Relaxed crystal structures

La2Rh3Ga (R-3m), relaxed in r2SCAN:
{"group": "R-3m", "cell": {"a": 5.767, "c": 11.912}, "sites": [["La", "6c", 0, 0, 0.3653], ["Rh", "9d", 0.5, 0, 0.5], ["Ga", "3a", 0, 0, 0]]}

Sr2Rh3Cu (R-3m), relaxed in r2SCAN:
{"group": "R-3m", "cell": {"a": 5.448, "c": 13.152}, "sites": [["Sr", "6c", 0, 0, 0.3768], ["Rh", "9d", 0.5, 0, 0.5], ["Cu", "3a", 0, 0, 0]]}

Dy2Rh3Si (R-3m), relaxed in r2SCAN:
{"group": "R-3m", "cell": {"a": 5.544, "c": 11.525}, "sites": [["Dy", "6c", 0, 0, 0.3705], ["Rh", "9d", 0.5, 0, 0.5], ["Si", "3a", 0, 0, 0]]}

Lu2Rh3Ge (R-3m), relaxed in r2SCAN:
{"group": "R-3m", "cell": {"a": 5.509, "c": 11.668}, "sites": [["Lu", "6c", 0, 0, 0.3706], ["Rh", "9d", 0.5, 0, 0.5], ["Ge", "3a", 0, 0, 0]]}

Sr2Rh3Ge (R-3m), relaxed in r2SCAN:
{"group": "R-3m", "cell": {"a": 5.68, "c": 12.229}, "sites": [["Sr", "6c", 0, 0, 0.3725], ["Rh", "9d", 0.5, 0, 0.5], ["Ge", "3a", 0, 0, 0]]}

La2Rh3Cu (R-3m), relaxed in r2SCAN:
{"group": "R-3m", "cell": {"a": 5.555, "c": 12.363}, "sites": [["La", "6c", 0, 0, 0.3701], ["Rh", "9d", 0.5, 0, 0.5], ["Cu", "3a", 0, 0, 0]]}
